Relaxed structures from a DFT study of an adlayer of tmeda on Al/Ni-terminated NiAl(110)

They can include metastable forms and reference structures, such as a clean host or a free molecule. Learned potentials proposed many of the starting structures, and made any amorphous part.

A slab (Al56C6H16N2Ni56), relaxed in rev-vdW-DF2 with the first 56 atoms held:
136
Lattice="14.112 0 0 -4.704 11.6418 0 0 0 25" pbc="T T F"
Ni 0 0 6
Ni 7.056 0 6
Al 4.704 0.832 6
Al 11.76 0.832 6
Ni 2.352 1.663 6
Ni 9.408 1.663 6
Al 0 2.495 6
Al 7.056 2.495 6
Ni 4.704 3.326 6
Ni 11.76 3.326 6
Al 2.352 4.158 6
Al 9.408 4.158 6
Ni 0 4.989 6
Ni 7.056 4.989 6
Al -2.352 5.821 6
Al 4.704 5.821 6
Ni 2.352 6.652 6
Ni 9.408 6.652 6
Al 0 7.484 6
Al 7.056 7.484 6
Ni -2.352 8.316 6
Ni 4.704 8.316 6
Al 2.352 9.147 6
Al 9.408 9.147 6
Ni 0 9.979 6
Ni 7.056 9.979 6
Al -2.352 10.81 6
Al 4.704 10.81 6
Ni 3.528 0 8.037
Ni 10.584 0 8.037
Al 1.176 0.832 8.037
Al 8.232 0.832 8.037
Ni 5.88 1.663 8.037
Ni 12.936 1.663 8.037
Al 3.528 2.495 8.037
Al 10.584 2.495 8.037
Ni 1.176 3.326 8.037
Ni 8.232 3.326 8.037
Al -1.176 4.158 8.037
Al 5.88 4.158 8.037
Ni 3.528 4.989 8.037
Ni 10.584 4.989 8.037
Al 1.176 5.821 8.037
Al 8.232 5.821 8.037
Ni -1.176 6.652 8.037
Ni 5.88 6.652 8.037
Al 3.528 7.484 8.037
Al 10.584 7.484 8.037
Ni 1.176 8.316 8.037
Ni 8.232 8.316 8.037
Al -1.176 9.147 8.037
Al 5.88 9.147 8.037
Ni -3.528 9.979 8.037
Ni 3.528 9.979 8.037
Al 1.176 10.81 8.037
Al 8.232 10.81 8.037
Ni 0 0.003 10.04
Ni 7.057 0.002 10.04
Ni 2.352 1.663 10.04
Ni 9.408 1.663 10.044
Ni 4.703 3.324 10.04
Ni 11.759 3.325 10.04
Ni 7.053 4.989 10.044
Ni 9.402 6.65 10.034
Ni 4.709 8.318 10.034
Ni 7.058 9.979 10.044
Al 4.703 0.829 10.075
Al 11.76 0.832 10.075
Al 0 2.498 10.075
Al 7.056 2.495 10.075
Al 2.348 4.157 10.069
Al 9.405 4.156 10.075
Ni 0.011 4.999 10.052
Al 4.701 5.82 10.07
Al 11.754 5.817 10.056
Ni 2.334 6.641 10.054
Al 0 7.484 10.074
Al 7.056 7.484 10.073
Ni -2.334 8.327 10.054
Al 9.41 9.148 10.07
Al 2.357 9.151 10.056
Ni -0.011 9.97 10.052
Al -2.348 10.811 10.068
Al 4.706 10.812 10.075
Ni 10.587 0.001 12.001
Ni 5.877 1.664 11.999
Ni 12.938 1.662 11.999
Ni 8.229 3.326 12.001
Ni 1.188 3.351 11.998
Ni 3.498 4.983 11.986
Ni 10.587 4.99 11.995
Ni 5.879 6.649 11.995
Ni -1.174 6.653 11.966
Ni 1.172 8.315 11.967
Ni 8.232 8.319 11.995
Ni -3.499 9.986 11.985
Ni 3.525 9.978 11.995
Ni -1.189 11.617 11.998
Al 3.53 7.489 12.13
Al 10.58 7.479 12.129
Al 1.179 0.841 12.191
Al 8.232 0.831 12.196
Al 3.524 2.486 12.191
Al 10.584 2.496 12.196
Al -1.177 4.158 12.156
Al 5.869 4.159 12.188
Al 8.232 5.822 12.195
Al 5.879 9.147 12.195
Al 1.176 10.81 12.157
Al 8.242 10.809 12.188
Al 1.158 5.832 12.494
Al -1.16 9.136 12.494
H -1.239 6.909 14.418
H 1.23 8.059 14.421
H 2.982 4.888 14.831
N 1.182 6.005 14.768
H 3.204 6.655 14.841
H -3.214 8.311 14.836
N -1.193 8.962 14.767
H -2.994 10.078 14.825
H 0.777 3.968 15.1
H -0.672 4.992 15.053
H 0.661 9.976 15.057
H -0.789 10.999 15.102
C 2.582 5.833 15.223
C 0.751 7.381 15.153
C -0.761 7.586 15.152
C -2.593 9.133 15.218
C 0.368 4.944 15.399
C -0.381 10.023 15.401
H -1.179 7.352 16.15
H 1.166 7.615 16.152
H 2.621 5.834 16.328
H -2.635 9.133 16.323
H 0.398 5.034 16.501
H -0.413 9.932 16.502

A slab (Al56C6H16N2Ni56), relaxed in rev-vdW-DF2 with the first 56 atoms held:
136
Lattice="14.112 0 0 -4.704 11.6418 0 0 0 25" pbc="T T F"
Ni 0 0 6
Ni 7.056 0 6
Al 4.704 0.832 6
Al 11.76 0.832 6
Ni 2.352 1.663 6
Ni 9.408 1.663 6
Al 0 2.495 6
Al 7.056 2.495 6
Ni 4.704 3.326 6
Ni 11.76 3.326 6
Al 2.352 4.158 6
Al 9.408 4.158 6
Ni 0 4.989 6
Ni 7.056 4.989 6
Al -2.352 5.821 6
Al 4.704 5.821 6
Ni 2.352 6.652 6
Ni 9.408 6.652 6
Al 0 7.484 6
Al 7.056 7.484 6
Ni -2.352 8.316 6
Ni 4.704 8.316 6
Al 2.352 9.147 6
Al 9.408 9.147 6
Ni 0 9.979 6
Ni 7.056 9.979 6
Al -2.352 10.81 6
Al 4.704 10.81 6
Ni 3.528 0 8.037
Ni 10.584 0 8.037
Al 1.176 0.832 8.037
Al 8.232 0.832 8.037
Ni 5.88 1.663 8.037
Ni 12.936 1.663 8.037
Al 3.528 2.495 8.037
Al 10.584 2.495 8.037
Ni 1.176 3.326 8.037
Ni 8.232 3.326 8.037
Al -1.176 4.158 8.037
Al 5.88 4.158 8.037
Ni 3.528 4.989 8.037
Ni 10.584 4.989 8.037
Al 1.176 5.821 8.037
Al 8.232 5.821 8.037
Ni -1.176 6.652 8.037
Ni 5.88 6.652 8.037
Al 3.528 7.484 8.037
Al 10.584 7.484 8.037
Ni 1.176 8.316 8.037
Ni 8.232 8.316 8.037
Al -1.176 9.147 8.037
Al 5.88 9.147 8.037
Ni -3.528 9.979 8.037
Ni 3.528 9.979 8.037
Al 1.176 10.81 8.037
Al 8.232 10.81 8.037
Ni 0.012 0.006 10.026
Ni 2.356 1.665 10.045
Ni 9.41 1.661 10.04
Ni 4.702 3.328 10.04
Ni 11.756 3.325 10.045
Ni -0.012 4.983 10.026
Ni 7.051 4.991 10.036
Ni 9.403 6.651 10.037
Ni -2.352 8.316 10.039
Ni 0.005 9.98 10.037
Ni 2.357 11.64 10.036
Al 4.708 0.833 10.077
Al 11.765 0.832 10.06
Al 0 2.495 10.072
Al 7.056 2.495 10.075
Al 2.346 4.158 10.06
Al 9.404 4.157 10.077
Al 4.705 5.829 10.078
Al 11.753 5.819 10.071
Ni 2.376 6.671 10.063
Al -0.002 7.48 10.06
Al 7.044 7.482 10.07
Ni 4.704 8.316 10.092
Al 2.364 9.149 10.07
Al 9.41 9.151 10.06
Ni 7.032 9.96 10.063
Al -2.345 10.812 10.071
Al 4.703 10.802 10.078
Ni 3.536 0.001 12
Ni 10.587 0.005 11.975
Ni 5.888 1.666 12.002
Ni 12.932 1.671 11.995
Ni 1.18 3.318 11.995
Ni 8.224 3.323 12.002
Ni 3.525 4.984 11.975
Ni 10.576 4.988 12
Ni -1.182 6.653 11.987
Ni 5.858 6.692 12.012
Ni 1.183 8.325 11.962
Ni 8.225 8.307 11.962
Ni 3.55 9.939 12.012
Ni -3.522 9.979 11.987
Al 1.157 5.802 12.111
Al 8.251 10.829 12.111
Al 1.177 0.829 12.193
Al 8.234 0.814 12.188
Al 3.533 2.495 12.189
Al 10.579 2.495 12.189
Al -1.177 4.161 12.193
Al 5.877 4.176 12.188
Al 8.215 5.823 12.185
Al 10.581 7.484 12.179
Al -1.173 9.147 12.179
Al 1.193 10.809 12.185
Al 3.487 7.442 12.501
Al 5.921 9.19 12.501
H 1.114 6.756 14.735
H 5.721 7.318 14.738
H 7.988 8.123 14.674
H 1.42 8.509 14.674
H 3.686 9.313 14.739
H 8.293 9.875 14.735
N 3.166 7.308 14.782
N 6.242 9.323 14.782
H 2.88 5.23 14.947
H 6.528 11.401 14.947
H 4.571 5.728 15.069
C 1.75 7.562 15.126
C 7.658 9.07 15.126
H 4.837 10.903 15.069
C 3.548 6 15.356
C 5.458 8.199 15.35
C 3.949 8.432 15.35
C 5.859 10.631 15.356
H 1.635 7.611 16.226
H 7.772 9.021 16.225
H 5.811 8.004 16.381
H 3.597 8.627 16.381
H 3.456 6.021 16.458
H 5.951 10.61 16.458

A slab (Al56C12H32N4Ni56), relaxed in rev-vdW-DF2 with the first 56 atoms held:
160
Lattice="14.112 0 0 -4.704 11.6418 0 0 0 25" pbc="T T F"
Ni 0 0 6
Ni 7.056 0 6
Al 4.704 0.832 6
Al 11.76 0.832 6
Ni 2.352 1.663 6
Ni 9.408 1.663 6
Al 0 2.495 6
Al 7.056 2.495 6
Ni 4.704 3.326 6
Ni 11.76 3.326 6
Al 2.352 4.158 6
Al 9.408 4.158 6
Ni 0 4.989 6
Ni 7.056 4.989 6
Al -2.352 5.821 6
Al 4.704 5.821 6
Ni 2.352 6.652 6
Ni 9.408 6.652 6
Al 0 7.484 6
Al 7.056 7.484 6
Ni -2.352 8.316 6
Ni 4.704 8.316 6
Al 2.352 9.147 6
Al 9.408 9.147 6
Ni 0 9.979 6
Ni 7.056 9.979 6
Al -2.352 10.81 6
Al 4.704 10.81 6
Ni 3.528 0 8.037
Ni 10.584 0 8.037
Al 1.176 0.832 8.037
Al 8.232 0.832 8.037
Ni 5.88 1.663 8.037
Ni 12.936 1.663 8.037
Al 3.528 2.495 8.037
Al 10.584 2.495 8.037
Ni 1.176 3.326 8.037
Ni 8.232 3.326 8.037
Al -1.176 4.158 8.037
Al 5.88 4.158 8.037
Ni 3.528 4.989 8.037
Ni 10.584 4.989 8.037
Al 1.176 5.821 8.037
Al 8.232 5.821 8.037
Ni -1.176 6.652 8.037
Ni 5.88 6.652 8.037
Al 3.528 7.484 8.037
Al 10.584 7.484 8.037
Ni 1.176 8.316 8.037
Ni 8.232 8.316 8.037
Al -1.176 9.147 8.037
Al 5.88 9.147 8.037
Ni -3.528 9.979 8.037
Ni 3.528 9.979 8.037
Al 1.176 10.81 8.037
Al 8.232 10.81 8.037
Ni 0 0 10.032
Ni 7.056 0 10.039
Ni 9.403 1.664 10.043
Ni 11.75 3.322 10.032
Ni 7.067 5 10.048
Al 4.704 5.821 10.047
Ni 2.341 6.641 10.048
Ni -2.342 8.319 10.032
Ni 0.004 9.977 10.043
Al 4.702 0.831 10.07
Al 11.757 0.83 10.072
Ni 2.363 1.671 10.053
Al -0.009 2.491 10.052
Al 7.053 2.498 10.075
Ni 4.689 3.316 10.055
Al 2.351 4.157 10.075
Al 9.4 4.158 10.069
Ni 0.016 5 10.055
Al -2.352 5.821 10.065
Ni 9.392 6.642 10.055
Al 0.008 7.484 10.069
Al 7.057 7.485 10.075
Ni 4.72 8.326 10.055
Al 2.354 9.143 10.075
Al 9.417 9.151 10.052
Ni 7.045 9.971 10.053
Al -2.349 10.812 10.072
Al 4.706 10.811 10.07
Ni 3.54 0.011 11.994
Ni 5.854 1.658 11.989
Ni 12.934 1.667 11.995
Ni 1.165 3.319 11.962
Ni 8.239 3.35 12.002
Ni 3.528 4.983 11.973
Ni 10.555 4.986 11.981
Ni -1.147 6.656 11.981
Ni 5.88 6.659 11.973
Ni 1.169 8.292 12.002
Ni 8.243 8.323 11.962
Ni -3.526 9.975 11.995
Ni 3.554 9.984 11.989
Ni 5.868 11.631 11.994
Al 1.17 0.824 12.145
Al -1.194 4.154 12.12
Al 5.88 4.165 12.124
Al 3.527 7.477 12.124
Al 10.602 7.487 12.12
Al 8.238 10.818 12.146
Al 8.225 0.842 12.186
Al 10.578 2.491 12.194
Al -1.17 9.15 12.194
Al 1.184 10.8 12.186
Al 3.496 2.489 12.445
Al 5.912 9.153 12.445
Al 1.189 5.802 12.453
Al 8.219 5.839 12.453
H 1.064 3.536 14.393
H 3.538 4.634 14.439
H 5.87 7.008 14.439
H 8.343 8.105 14.393
N 3.449 2.581 14.78
H 5.494 3.116 14.803
H 10.06 4.923 14.845
H -0.9 4.955 14.819
N 1.126 5.574 14.8
N 8.281 6.067 14.8
H -0.653 6.718 14.845
H 10.308 6.686 14.819
H 3.913 8.525 14.802
N 5.959 9.06 14.78
H 5.179 1.374 14.878
H 4.228 10.267 14.878
H 1.562 1.62 15.019
H 7.845 10.021 15.019
H 2.978 0.553 15.05
H 7.837 4.045 15.134
H 6.417 5.113 15.109
H 2.991 6.528 15.109
H 1.57 7.596 15.135
H 6.429 11.088 15.05
C 4.834 2.354 15.235
C 3.046 3.96 15.17
C 1.536 4.189 15.155
C -0.274 5.76 15.23
C 9.681 5.881 15.23
C 7.871 7.453 15.154
C 6.362 7.681 15.17
C 4.574 9.287 15.234
C 2.597 1.532 15.374
C 7.458 5.031 15.444
C 1.949 6.61 15.444
C 6.81 10.109 15.374
H 1.103 3.927 16.14
H 8.305 7.714 16.14
H 3.456 4.184 16.176
H 5.952 7.458 16.175
H 4.887 2.399 16.34
H -0.338 5.738 16.336
H 9.745 5.902 16.336
H 4.52 9.242 16.34
H 2.617 1.59 16.48
H 7.502 5.114 16.548
H 1.905 6.527 16.548
H 6.79 10.051 16.48

A slab (Al56C12H32N4Ni56), relaxed in rev-vdW-DF2 with the first 56 atoms held:
160
Lattice="14.112 0 0 -4.704 11.6418 0 0 0 25" pbc="T T F"
Ni 0 0 6
Ni 7.056 0 6
Al 4.704 0.832 6
Al 11.76 0.832 6
Ni 2.352 1.663 6
Ni 9.408 1.663 6
Al 0 2.495 6
Al 7.056 2.495 6
Ni 4.704 3.326 6
Ni 11.76 3.326 6
Al 2.352 4.158 6
Al 9.408 4.158 6
Ni 0 4.989 6
Ni 7.056 4.989 6
Al -2.352 5.821 6
Al 4.704 5.821 6
Ni 2.352 6.652 6
Ni 9.408 6.652 6
Al 0 7.484 6
Al 7.056 7.484 6
Ni -2.352 8.316 6
Ni 4.704 8.316 6
Al 2.352 9.147 6
Al 9.408 9.147 6
Ni 0 9.979 6
Ni 7.056 9.979 6
Al -2.352 10.81 6
Al 4.704 10.81 6
Ni 3.528 0 8.037
Ni 10.584 0 8.037
Al 1.176 0.832 8.037
Al 8.232 0.832 8.037
Ni 5.88 1.663 8.037
Ni 12.936 1.663 8.037
Al 3.528 2.495 8.037
Al 10.584 2.495 8.037
Ni 1.176 3.326 8.037
Ni 8.232 3.326 8.037
Al -1.176 4.158 8.037
Al 5.88 4.158 8.037
Ni 3.528 4.989 8.037
Ni 10.584 4.989 8.037
Al 1.176 5.821 8.037
Al 8.232 5.821 8.037
Ni -1.176 6.652 8.037
Ni 5.88 6.652 8.037
Al 3.528 7.484 8.037
Al 10.584 7.484 8.037
Ni 1.176 8.316 8.037
Ni 8.232 8.316 8.037
Al -1.176 9.147 8.037
Al 5.88 9.147 8.037
Ni -3.528 9.979 8.037
Ni 3.528 9.979 8.037
Al 1.176 10.81 8.037
Al 8.232 10.81 8.037
Ni 0.007 0.001 10.04
Ni 2.352 1.665 10.042
Ni 9.404 1.662 10.027
Ni 4.698 3.327 10.045
Al 9.398 4.154 10.05
Ni 7.046 4.986 10.033
Ni 7.067 9.982 10.029
Al 4.713 10.813 10.049
Al 4.706 0.832 10.07
Al 11.765 0.835 10.069
Al 0.003 2.5 10.07
Al 7.05 2.493 10.072
Ni 11.777 3.339 10.054
Al 2.347 4.161 10.081
Ni -0.012 4.984 10.055
Al -2.352 5.822 10.076
Al 4.694 5.819 10.069
Ni 2.359 6.659 10.053
Ni 9.42 6.66 10.053
Al 0 7.484 10.051
Al 7.055 7.483 10.062
Ni -2.365 8.304 10.05
Ni 4.687 8.302 10.056
Al 2.353 9.145 10.076
Al 9.413 9.146 10.068
Ni 0.019 9.989 10.053
Al -2.346 10.809 10.073
Ni 2.341 11.632 10.053
Ni 3.559 0.004 11.993
Ni 5.866 1.649 11.996
Ni 12.953 1.682 11.985
Ni 1.15 3.322 12.006
Ni 8.228 3.332 11.993
Ni 3.535 5.013 12.006
Ni 10.572 4.979 11.958
Ni 5.854 6.648 11.977
Ni -1.182 6.652 11.978
Ni 1.182 8.318 11.978
Ni 8.249 8.319 11.983
Ni -3.533 9.955 11.99
Ni 3.542 9.986 11.959
Ni 5.881 11.64 11.99
Al 8.239 0.841 12.143
Al 10.574 2.488 12.123
Al 1.174 5.824 12.148
Al 8.211 5.819 12.132
Al -1.171 9.141 12.118
Al 5.9 9.154 12.115
Al 1.187 0.822 12.186
Al 3.519 2.504 12.192
Al 5.874 4.153 12.193
Al 8.236 10.815 12.185
Al 10.563 7.449 12.439
Al 1.214 10.812 12.449
Al -1.19 4.173 12.457
Al 3.525 7.503 12.454
H 10.738 4.761 14.386
H 3.696 9.773 14.391
H -1.548 6.763 14.454
H 1.23 8.658 14.45
H 13.216 2.122 14.833
H 11.466 2.438 14.811
N -1.421 4.17 14.789
H 5.44 6.609 14.81
N 10.586 7.321 14.788
N 3.648 7.734 14.793
H 5.669 8.374 14.792
H -2.374 9.086 14.849
N 1.305 10.71 14.793
H 4.251 0.239 14.886
H 9.985 9.343 14.899
H -0.717 10.126 14.853
H 7.886 0.05 15.01
H 9.078 5.83 14.985
H 8.513 7.511 15.031
H 6.459 1.101 15.06
H 0.641 3.957 15.115
C 11.506 4.997 15.15
H 0.069 5.637 15.094
H 3.224 5.707 15.132
H 1.8 6.765 15.127
C 12.427 2.782 15.219
C -2.347 6.501 15.178
C 5.055 7.561 15.205
C 3.232 9.117 15.154
C 1.722 9.334 15.178
C -3.313 8.7 15.263
C -0.077 10.918 15.26
C 6.855 0.125 15.377
C -0.177 4.623 15.43
C 2.845 6.69 15.449
C 9.316 6.834 15.357
H 11.122 4.66 16.133
H 3.67 9.378 16.137
H -2.011 6.812 16.188
H 1.32 9.106 16.186
H 12.39 2.729 16.325
H 5.131 7.577 16.311
H -3.269 8.726 16.37
H -0.119 10.893 16.367
H 6.849 0.066 16.483
H -0.266 4.605 16.534
H 9.361 6.82 16.464
H 2.905 6.773 16.552

A slab (Al56C12H32N4Ni56), relaxed in rev-vdW-DF2 with the first 56 atoms held:
160
Lattice="14.112 0 0 -4.704 11.6418 0 0 0 25" pbc="T T F"
Ni 0 0 6
Ni 7.056 0 6
Al 4.704 0.832 6
Al 11.76 0.832 6
Ni 2.352 1.663 6
Ni 9.408 1.663 6
Al 0 2.495 6
Al 7.056 2.495 6
Ni 4.704 3.326 6
Ni 11.76 3.326 6
Al 2.352 4.158 6
Al 9.408 4.158 6
Ni 0 4.989 6
Ni 7.056 4.989 6
Al -2.352 5.821 6
Al 4.704 5.821 6
Ni 2.352 6.652 6
Ni 9.408 6.652 6
Al 0 7.484 6
Al 7.056 7.484 6
Ni -2.352 8.316 6
Ni 4.704 8.316 6
Al 2.352 9.147 6
Al 9.408 9.147 6
Ni 0 9.979 6
Ni 7.056 9.979 6
Al -2.352 10.81 6
Al 4.704 10.81 6
Ni 3.528 0 8.037
Ni 10.584 0 8.037
Al 1.176 0.832 8.037
Al 8.232 0.832 8.037
Ni 5.88 1.663 8.037
Ni 12.936 1.663 8.037
Al 3.528 2.495 8.037
Al 10.584 2.495 8.037
Ni 1.176 3.326 8.037
Ni 8.232 3.326 8.037
Al -1.176 4.158 8.037
Al 5.88 4.158 8.037
Ni 3.528 4.989 8.037
Ni 10.584 4.989 8.037
Al 1.176 5.821 8.037
Al 8.232 5.821 8.037
Ni -1.176 6.652 8.037
Ni 5.88 6.652 8.037
Al 3.528 7.484 8.037
Al 10.584 7.484 8.037
Ni 1.176 8.316 8.037
Ni 8.232 8.316 8.037
Al -1.176 9.147 8.037
Al 5.88 9.147 8.037
Ni -3.528 9.979 8.037
Ni 3.528 9.979 8.037
Al 1.176 10.81 8.037
Al 8.232 10.81 8.037
Ni 0.003 0.01 10.031
Ni 7.051 0 10.03
Ni 2.348 1.665 10.047
Ni 4.701 3.322 10.041
Ni 0.011 4.996 10.048
Ni 7.054 4.988 10.04
Ni 9.406 6.651 10.029
Ni 4.709 8.317 10.023
Ni 7.056 9.982 10.041
Al 4.699 0.829 10.075
Al 11.759 0.837 10.078
Ni 9.425 1.676 10.059
Al -0.003 2.5 10.082
Al 7.055 2.493 10.068
Ni 11.746 3.316 10.059
Al 2.347 4.157 10.071
Al 9.407 4.155 10.067
Al 4.703 5.818 10.068
Al 11.758 5.814 10.057
Ni 2.335 6.641 10.055
Al 0.001 7.482 10.074
Al 7.058 7.482 10.07
Ni -2.333 8.325 10.056
Al 9.413 9.148 10.068
Al 2.356 9.151 10.05
Ni -0.014 9.969 10.055
Al -2.349 10.812 10.068
Al 4.704 10.816 10.07
Ni 10.594 0.005 12.003
Ni 5.874 1.667 11.997
Ni 12.909 1.664 12.009
Ni 8.251 3.33 11.983
Ni 1.193 3.356 12.009
Ni 3.506 4.982 11.985
Ni 10.575 4.96 11.985
Ni -1.167 6.647 11.973
Ni 5.884 6.644 11.994
Ni 1.177 8.325 11.962
Ni 8.236 8.319 11.994
Ni -3.498 9.982 11.985
Ni 3.524 9.975 11.988
Ni -1.195 11.618 12
Al 8.22 0.824 12.138
Al -1.168 4.157 12.14
Al 3.538 7.491 12.113
Al 10.584 7.466 12.127
Al 1.166 0.842 12.195
Al 3.525 2.487 12.196
Al 5.879 4.156 12.18
Al 8.236 5.82 12.188
Al 5.877 9.134 12.156
Al 1.177 10.816 12.156
Al 8.255 10.814 12.152
Al 10.569 2.475 12.537
Al 1.178 5.845 12.478
Al -1.161 9.133 12.47
H 5.947 11.336 14.349
H -1.147 6.916 14.434
H 1.258 8.161 14.393
H 10.593 4.632 14.706
N 10.449 2.521 14.839
H 3.167 5.099 14.815
N 1.312 6.121 14.798
H 3.296 6.875 14.785
H -3.18 8.232 14.835
N -1.19 8.969 14.775
H -3.036 10.006 14.813
H 8.495 1.67 14.934
H 8.554 3.436 14.855
H 12.227 1.454 15.03
H 12.135 3.769 14.96
H 8.097 10.006 14.982
H 0.617 10.06 15.055
H -0.872 11.023 15.081
C 11.073 3.798 15.239
H 0.989 4.077 15.16
H -0.482 5.072 15.186
C 2.73 6.03 15.203
C 0.823 7.482 15.153
C -0.698 7.618 15.165
C -2.597 9.082 15.217
C 9.042 2.552 15.289
C 10.626 0.043 15.414
H 5.833 8.954 15.406
C -0.426 10.069 15.397
C 11.231 1.437 15.504
C 0.573 5.045 15.478
H 9.564 0.065 15.704
C 7.982 10.498 15.974
H 8.56 11.432 15.963
H 1.24 7.765 16.139
H -1.096 7.369 16.169
H 10.985 3.94 16.333
H 2.81 6.058 16.307
H -2.647 9.088 16.323
N 6.586 10.749 16.317
H 8.994 2.599 16.394
C 5.85 9.491 16.381
H -0.458 9.993 16.5
H 11.349 1.695 16.576
H 0.655 5.139 16.579
H 4.81 9.683 16.686
H 8.424 9.833 16.733
H 6.318 8.83 17.125

A slab (Al56C12H32N4Ni56), relaxed in rev-vdW-DF2 with the first 56 atoms held:
160
Lattice="14.112 0 0 -4.704 11.6418 0 0 0 25" pbc="T T F"
Ni 0 0 6
Ni 7.056 0 6
Al 4.704 0.832 6
Al 11.76 0.832 6
Ni 2.352 1.663 6
Ni 9.408 1.663 6
Al 0 2.495 6
Al 7.056 2.495 6
Ni 4.704 3.326 6
Ni 11.76 3.326 6
Al 2.352 4.158 6
Al 9.408 4.158 6
Ni 0 4.989 6
Ni 7.056 4.989 6
Al -2.352 5.821 6
Al 4.704 5.821 6
Ni 2.352 6.652 6
Ni 9.408 6.652 6
Al 0 7.484 6
Al 7.056 7.484 6
Ni -2.352 8.316 6
Ni 4.704 8.316 6
Al 2.352 9.147 6
Al 9.408 9.147 6
Ni 0 9.979 6
Ni 7.056 9.979 6
Al -2.352 10.81 6
Al 4.704 10.81 6
Ni 3.528 0 8.037
Ni 10.584 0 8.037
Al 1.176 0.832 8.037
Al 8.232 0.832 8.037
Ni 5.88 1.663 8.037
Ni 12.936 1.663 8.037
Al 3.528 2.495 8.037
Al 10.584 2.495 8.037
Ni 1.176 3.326 8.037
Ni 8.232 3.326 8.037
Al -1.176 4.158 8.037
Al 5.88 4.158 8.037
Ni 3.528 4.989 8.037
Ni 10.584 4.989 8.037
Al 1.176 5.821 8.037
Al 8.232 5.821 8.037
Ni -1.176 6.652 8.037
Ni 5.88 6.652 8.037
Al 3.528 7.484 8.037
Al 10.584 7.484 8.037
Ni 1.176 8.316 8.037
Ni 8.232 8.316 8.037
Al -1.176 9.147 8.037
Al 5.88 9.147 8.037
Ni -3.528 9.979 8.037
Ni 3.528 9.979 8.037
Al 1.176 10.81 8.037
Al 8.232 10.81 8.037
Ni 14.108 -0.001 10.04
Ni 0.02 4.997 10.048
Ni 7.062 4.99 10.029
Ni 9.415 6.653 10.039
Ni -2.35 8.316 10.042
Ni 4.707 8.32 10.037
Ni -0.003 9.975 10.04
Ni 7.056 9.981 10.04
Ni 2.349 11.639 10.035
Al 4.696 0.828 10.067
Al 11.755 0.832 10.075
Ni 2.36 1.67 10.055
Ni 9.42 1.672 10.058
Al -0.01 2.491 10.057
Al 7.056 2.493 10.064
Ni 4.688 3.313 10.056
Ni 11.739 3.312 10.052
Al 2.354 4.156 10.075
Al 9.409 4.154 10.068
Al -2.343 5.819 10.064
Al 4.713 5.825 10.054
Ni 2.344 6.641 10.051
Al 0.005 7.482 10.07
Al 7.061 7.486 10.075
Al 2.349 9.143 10.071
Al 9.409 9.147 10.076
Al -2.355 10.811 10.075
Al 4.705 10.816 10.07
Ni 3.535 0.016 11.997
Ni 10.583 0.023 12.002
Ni 5.849 1.656 11.975
Ni 12.908 1.664 11.995
Ni 1.18 3.321 11.969
Ni 8.249 3.325 11.987
Ni 3.54 4.987 11.964
Ni 10.584 4.974 11.975
Ni -1.147 6.655 11.988
Ni 5.88 6.654 11.996
Ni 1.167 8.293 11.998
Ni 8.238 8.315 12.005
Ni -3.528 9.976 12.004
Ni 3.529 9.977 11.989
Al -1.17 4.152 12.107
Al 5.897 4.161 12.126
Al 3.532 7.483 12.145
Al 1.164 0.831 12.154
Al 8.21 0.834 12.153
Al 8.233 5.818 12.178
Al 10.596 7.476 12.18
Al -1.172 9.152 12.194
Al 5.886 9.154 12.181
Al 1.171 10.802 12.189
Al 8.227 10.813 12.195
Al 3.514 2.499 12.467
Al 10.565 2.49 12.537
Al 1.206 5.808 12.46
H 1.172 3.596 14.417
H 3.648 4.707 14.414
H 9.764 0.075 14.619
H 11.27 4.629 14.631
H 3.734 9.827 14.741
H 5.358 1.507 14.814
N 3.573 2.655 14.764
H 5.604 3.271 14.814
H -0.772 5.033 14.847
N 1.244 5.644 14.782
H 8.484 2.33 14.888
N 10.556 2.64 14.853
H 12.66 2.607 14.931
H 9.525 4.484 14.886
H -0.531 6.794 14.861
H 3.117 6.628 15.03
H 3.142 0.624 15.084
H 11.903 1.016 15.093
H 1.708 1.667 15.053
H 1.683 7.671 15.069
C 4.972 2.46 15.204
C 3.165 4.036 15.152
C 10.5 4.079 15.189
C 1.657 4.263 15.158
C -0.143 5.839 15.244
C 2.749 1.604 15.394
C 11.812 2.071 15.381
C 2.081 6.697 15.386
C 9.36 2.016 15.484
C 9.384 0.494 15.569
C 3.343 10.155 15.717
H 2.312 9.783 15.814
N 3.336 11.608 15.781
H 3.59 4.266 16.148
H 1.241 4.025 16.157
H 5.019 2.465 16.31
H 10.642 4.22 16.277
H 10.075 0.157 16.38
H -0.185 5.823 16.35
H 2.787 1.685 16.497
H 11.851 2.169 16.483
H 9.255 2.449 16.498
H 2.062 6.633 16.491
H 3.963 9.698 16.525
C 7.444 0.42 17.028
H 7.33 1.513 17.037
H 1.739 11.618 17.133
H 8.048 0.126 17.919
